Relaxed structures from a DFT study of CHCHCHCHCCHC adsorbed on Ni(111)

They can include metastable forms and reference structures, such as a clean host or a free molecule. Learned potentials proposed many of the starting structures, and made any amorphous part.

A slab (C7H5Ni64, net moment 36.8 μB), relaxed in rev-vdW-DF2 with the first 32 atoms held:
76
Lattice="9.8909 0 0 -4.9455 8.5658 0 0 0 22.5" pbc="T T F"
Ni 0 0 6
Ni 2.473 0 6
Ni 4.946 0 6
Ni 7.418 0 6
Ni -1.236 2.141 6
Ni 1.236 2.141 6
Ni 3.709 2.141 6
Ni 6.182 2.141 6
Ni -2.473 4.283 6
Ni 0 4.283 6
Ni 2.473 4.283 6
Ni 4.946 4.283 6
Ni -3.709 6.424 6
Ni -1.236 6.424 6
Ni 1.236 6.424 6
Ni 3.709 6.424 6
Ni 0 1.428 8.019
Ni 2.473 1.428 8.019
Ni 4.946 1.428 8.019
Ni 7.418 1.428 8.019
Ni -1.236 3.569 8.019
Ni 1.236 3.569 8.019
Ni 3.709 3.569 8.019
Ni 6.182 3.569 8.019
Ni -2.473 5.71 8.019
Ni 0 5.71 8.019
Ni 2.473 5.71 8.019
Ni 4.946 5.71 8.019
Ni -3.709 7.852 8.019
Ni -1.236 7.852 8.019
Ni 1.236 7.852 8.019
Ni 3.709 7.852 8.019
Ni 1.246 0.715 10.043
Ni 3.711 0.705 10.011
Ni 6.185 0.698 10.019
Ni 8.659 0.7 10.017
Ni 4.95 2.845 10.017
Ni 7.427 2.846 10.012
Ni 0.011 2.861 10.04
Ni 2.474 2.859 10.036
Ni -1.213 4.993 10.045
Ni 3.709 4.993 10.024
Ni 6.197 4.999 10.012
Ni -2.462 7.137 10.023
Ni 4.936 7.13 10.027
Ni 1.236 4.997 10.078
Ni 0.023 7.124 10.072
Ni 2.453 7.114 10.073
Ni 0.004 0 12.014
Ni 7.421 0.031 12.011
Ni 1.235 2.121 12.042
Ni 3.744 2.146 12.008
Ni 6.201 2.136 12.019
Ni 8.642 2.107 12.008
Ni 7.389 4.233 11.995
Ni 5.002 4.262 11.995
Ni 6.157 6.413 11.998
Ni 2.447 0.045 12.111
Ni 4.967 0.061 12.065
Ni -0.031 4.204 12.144
Ni 2.554 4.223 12.065
Ni -1.297 6.366 12.067
Ni 3.747 6.436 12.064
Ni 1.252 6.442 12.369
C -1.222 7.953 13.221
C 2.587 5.69 13.488
C -0.059 5.909 13.668
C 2.418 4.383 14.05
H 3.401 6.31 13.966
C 1.119 3.758 14.13
C -0.068 4.543 14.128
C -1.071 6.841 14.077
H 1.068 2.752 14.56
H 3.229 3.924 14.628
H -0.949 4.153 14.652
H -1.777 6.612 14.886

A slab (C7H5Ni64, net moment 36.3 μB), relaxed in rev-vdW-DF2 with the first 32 atoms held:
76
Lattice="9.8909 0 0 -4.9455 8.5658 0 0 0 22.5" pbc="T T F"
Ni 0 0 6
Ni 2.473 0 6
Ni 4.946 0 6
Ni 7.418 0 6
Ni -1.236 2.141 6
Ni 1.236 2.141 6
Ni 3.709 2.141 6
Ni 6.182 2.141 6
Ni -2.473 4.283 6
Ni 0 4.283 6
Ni 2.473 4.283 6
Ni 4.946 4.283 6
Ni -3.709 6.424 6
Ni -1.236 6.424 6
Ni 1.236 6.424 6
Ni 3.709 6.424 6
Ni 0 1.428 8.019
Ni 2.473 1.428 8.019
Ni 4.946 1.428 8.019
Ni 7.418 1.428 8.019
Ni -1.236 3.569 8.019
Ni 1.236 3.569 8.019
Ni 3.709 3.569 8.019
Ni 6.182 3.569 8.019
Ni -2.473 5.71 8.019
Ni 0 5.71 8.019
Ni 2.473 5.71 8.019
Ni 4.946 5.71 8.019
Ni -3.709 7.852 8.019
Ni -1.236 7.852 8.019
Ni 1.236 7.852 8.019
Ni 3.709 7.852 8.019
Ni 1.244 0.718 10.018
Ni 3.731 0.709 10.043
Ni 2.47 2.842 10.041
Ni 4.956 2.842 10.038
Ni 7.417 2.844 10.032
Ni 0.003 2.851 10.027
Ni -1.226 4.994 10.019
Ni 1.245 5.006 10.022
Ni 3.708 4.994 10.017
Ni 6.181 4.995 10.016
Ni -2.467 7.14 10.023
Ni 4.947 7.145 10.022
Ni 0.011 7.154 10.043
Ni 6.197 0.707 10.075
Ni 8.652 0.703 10.058
Ni 2.479 7.159 10.055
Ni 3.699 2.159 12.022
Ni -2.485 4.34 11.997
Ni 0.023 4.324 12.004
Ni 2.481 4.275 12.013
Ni 4.946 4.294 12.015
Ni -3.7 6.416 12.025
Ni -1.246 6.411 12.015
Ni 3.761 6.386 12.003
Ni -2.458 8.541 12.011
Ni 1.28 2.144 12.142
Ni -1.261 2.234 12.05
Ni 6.162 2.188 12.11
Ni 1.254 6.402 12.066
Ni -4.876 8.532 12.076
Ni 4.887 0.006 12.155
Ni 2.532 8.493 12.277
C 0.034 1.389 13.237
C 7.55 1.286 13.609
C 1.69 7.425 13.615
C 8.829 1.781 14.045
C 0.424 7.987 14.045
C 5.15 0.839 14.102
C 6.269 1.761 14.064
H 2.258 6.806 14.33
H 4.223 1.194 14.56
H -0.288 7.348 14.583
H 6.202 2.658 14.696
H -0.97 2.512 14.86

A slab (C7H5Ni64, net moment 36.1 μB), relaxed in rev-vdW-DF2 with the first 32 atoms held:
76
Lattice="9.8909 0 0 -4.9455 8.5658 0 0 0 22.5" pbc="T T F"
Ni 0 0 6
Ni 2.473 0 6
Ni 4.946 0 6
Ni 7.418 0 6
Ni -1.236 2.141 6
Ni 1.236 2.141 6
Ni 3.709 2.141 6
Ni 6.182 2.141 6
Ni -2.473 4.283 6
Ni 0 4.283 6
Ni 2.473 4.283 6
Ni 4.946 4.283 6
Ni -3.709 6.424 6
Ni -1.236 6.424 6
Ni 1.236 6.424 6
Ni 3.709 6.424 6
Ni 0 1.428 8.019
Ni 2.473 1.428 8.019
Ni 4.946 1.428 8.019
Ni 7.418 1.428 8.019
Ni -1.236 3.569 8.019
Ni 1.236 3.569 8.019
Ni 3.709 3.569 8.019
Ni 6.182 3.569 8.019
Ni -2.473 5.71 8.019
Ni 0 5.71 8.019
Ni 2.473 5.71 8.019
Ni 4.946 5.71 8.019
Ni -3.709 7.852 8.019
Ni -1.236 7.852 8.019
Ni 1.236 7.852 8.019
Ni 3.709 7.852 8.019
Ni 3.707 0.727 10.043
Ni 6.178 0.704 10.041
Ni 8.663 0.705 10.024
Ni 2.478 2.845 10.037
Ni 7.413 2.839 10.041
Ni 4.955 2.86 10.046
Ni -1.237 4.991 10.014
Ni 1.23 4.992 10.012
Ni 3.708 4.989 10.016
Ni 6.191 5 10.013
Ni 0.001 7.149 10.024
Ni 2.488 7.123 10.04
Ni 4.947 7.128 10.038
Ni -2.469 7.154 10.036
Ni 1.256 0.707 10.061
Ni 0.026 2.834 10.05
Ni 8.662 2.121 12.027
Ni -0.057 4.272 12.004
Ni 2.361 4.302 12.035
Ni 7.426 4.261 12.023
Ni -3.674 6.422 12.015
Ni -1.234 6.375 12.001
Ni 1.212 6.434 11.997
Ni 2.5 8.542 12.021
Ni 4.937 8.552 12.024
Ni 6.227 2.114 12.084
Ni 3.794 2.235 12.129
Ni 5.009 4.335 12.075
Ni -2.477 8.516 12.148
Ni 0.006 8.52 12.081
Ni 1.232 2.1 12.153
Ni 3.723 6.451 12.153
C 3.723 4.983 13.229
C 4.785 1.311 13.457
C 2.718 2.837 13.559
C 3.92 0.238 13.926
C 2.864 4.186 14.033
C 2.485 0.43 14.097
C 1.899 1.763 14.058
H 5.554 1.701 14.156
H -0.602 7.987 14.528
H 1.06 1.959 14.74
H -2.992 8.241 14.685
H 2.289 4.577 14.882

A slab (C7H5Ni64, net moment 36.3 μB), relaxed in rev-vdW-DF2 with the first 32 atoms held:
76
Lattice="9.8909 0 0 -4.9455 8.5658 0 0 0 22.5" pbc="T T F"
Ni 0 0 6
Ni 2.473 0 6
Ni 4.946 0 6
Ni 7.418 0 6
Ni -1.236 2.141 6
Ni 1.236 2.141 6
Ni 3.709 2.141 6
Ni 6.182 2.141 6
Ni -2.473 4.283 6
Ni 0 4.283 6
Ni 2.473 4.283 6
Ni 4.946 4.283 6
Ni -3.709 6.424 6
Ni -1.236 6.424 6
Ni 1.236 6.424 6
Ni 3.709 6.424 6
Ni 0 1.428 8.019
Ni 2.473 1.428 8.019
Ni 4.946 1.428 8.019
Ni 7.418 1.428 8.019
Ni -1.236 3.569 8.019
Ni 1.236 3.569 8.019
Ni 3.709 3.569 8.019
Ni 6.182 3.569 8.019
Ni -2.473 5.71 8.019
Ni 0 5.71 8.019
Ni 2.473 5.71 8.019
Ni 4.946 5.71 8.019
Ni -3.709 7.852 8.019
Ni -1.236 7.852 8.019
Ni 1.236 7.852 8.019
Ni 3.709 7.852 8.019
Ni 1.237 0.71 10.018
Ni 3.711 0.704 10.015
Ni 6.186 0.713 10.012
Ni 8.655 0.716 10.015
Ni 2.489 2.841 10.04
Ni 4.947 2.847 10.035
Ni 0.002 2.863 10.02
Ni 7.42 2.873 10.04
Ni 1.237 4.989 10.025
Ni 3.72 4.99 10.024
Ni 2.474 7.133 10.02
Ni 4.968 7.125 10.037
Ni -1.239 5.006 10.061
Ni 6.2 4.992 10.057
Ni -2.463 7.123 10.052
Ni -0.011 7.131 10.068
Ni 2.385 0.004 12.043
Ni 9.841 0.003 11.997
Ni 6.21 2.121 12.008
Ni 8.663 2.111 12.008
Ni 1.214 2.161 12.001
Ni 2.492 4.268 12.021
Ni 4.925 4.265 12.024
Ni 1.305 6.419 12.011
Ni 3.711 6.415 12.018
Ni 2.488 8.553 12.023
Ni 5.015 0.014 12.078
Ni 3.725 2.159 12.144
Ni 0.033 4.269 12.064
Ni 6.144 6.403 12.117
Ni 7.386 4.22 12.164
Ni -1.144 6.434 12.256
C 3.754 0.696 13.23
C -0.55 5.224 13.604
C -2.276 7.154 13.604
C -1.639 4.356 14.02
C -2.073 8.506 14.047
C 6.897 4.829 14.116
C -3.295 6.246 14.069
H 0.243 5.467 14.33
H -1.405 3.422 14.546
H 6.161 4.175 14.593
H 5.776 6.609 14.703
H 2.294 0.378 14.872

A slab (C7H5Ni64, net moment 36.8 μB), relaxed in rev-vdW-DF2 with the first 32 atoms held:
76
Lattice="9.8909 0 0 -4.9455 8.5658 0 0 0 22.5" pbc="T T F"
Ni 0 0 6
Ni 2.473 0 6
Ni 4.946 0 6
Ni 7.418 0 6
Ni -1.236 2.141 6
Ni 1.236 2.141 6
Ni 3.709 2.141 6
Ni 6.182 2.141 6
Ni -2.473 4.283 6
Ni 0 4.283 6
Ni 2.473 4.283 6
Ni 4.946 4.283 6
Ni -3.709 6.424 6
Ni -1.236 6.424 6
Ni 1.236 6.424 6
Ni 3.709 6.424 6
Ni 0 1.428 8.019
Ni 2.473 1.428 8.019
Ni 4.946 1.428 8.019
Ni 7.418 1.428 8.019
Ni -1.236 3.569 8.019
Ni 1.236 3.569 8.019
Ni 3.709 3.569 8.019
Ni 6.182 3.569 8.019
Ni -2.473 5.71 8.019
Ni 0 5.71 8.019
Ni 2.473 5.71 8.019
Ni 4.946 5.71 8.019
Ni -3.709 7.852 8.019
Ni -1.236 7.852 8.019
Ni 1.236 7.852 8.019
Ni 3.709 7.852 8.019
Ni 1.254 0.707 10.02
Ni 3.712 0.702 10.033
Ni 6.182 0.702 10.016
Ni 8.658 0.711 10.007
Ni 0.005 2.858 10.025
Ni 2.482 2.862 10.032
Ni 4.954 2.859 10.025
Ni 7.423 2.873 10.038
Ni 1.239 4.993 10.011
Ni 3.724 4.993 10.031
Ni -2.453 7.123 10.049
Ni 2.479 7.133 10.006
Ni 4.956 7.128 10.016
Ni -1.239 5 10.084
Ni 6.2 5.003 10.054
Ni -0.016 7.11 10.085
Ni 4.984 0.018 12.019
Ni 7.43 0.004 12.015
Ni 9.868 0.024 11.99
Ni 1.264 2.102 11.999
Ni 3.729 2.133 12.019
Ni 6.18 2.104 12.01
Ni 8.652 2.089 11.995
Ni 4.95 4.257 12.043
Ni 3.72 6.443 12.002
Ni 2.486 0.016 12.063
Ni 0.01 4.202 12.072
Ni 2.549 4.257 12.104
Ni 1.295 6.472 12.056
Ni 6.122 6.45 12.069
Ni 7.378 4.211 12.162
Ni -1.195 6.436 12.383
C 1.362 5.062 13.211
C -2.517 7.213 13.5
C -0.98 5.043 13.685
H -2.39 8.223 13.986
C -2.153 4.34 14.14
C 0.335 4.642 14.086
C 6.459 4.964 14.14
C -3.558 6.4 14.055
H 5.618 4.409 14.568
H 5.522 6.863 14.63
H 7.848 3.379 14.659
H 0.501 3.918 14.896
